Relaxed point defects in Sc2GeTe (R-3m)

Each is one defect in a periodic cell, named by the atoms that it adds and removes. Nearby atoms may have rearranged, and its site needn't be the most stable one. Unless it was free, the lattice is the bulk crystal's, which may come from another functional.

One interstitial H atom (Ge3HSc6Te3), relaxed in r2SCAN with the lattice free:
13
Lattice="-11.9993 0.0447 -0.0261 -17.986 -3.416 -0.0423 -35.9489 -9.148 6.6593" pbc="T T T"
Sc -19.93 -2.195 1.314
Sc -15.935 -2.301 1.363
Sc -11.985 -2.187 1.369
Te -27.929 -4.534 3.243
Te -23.938 -4.508 3.226
Te -19.966 -4.53 3.223
Sc -53.946 -10.228 5.009
Sc -45.909 -10.252 5.115
Sc -49.908 -10.221 5.091
H -38.644 -8.388 6.071
Ge -47.901 -9.064 6.539
Ge -40.032 -9.178 6.621
Ge -43.896 -9.071 6.55
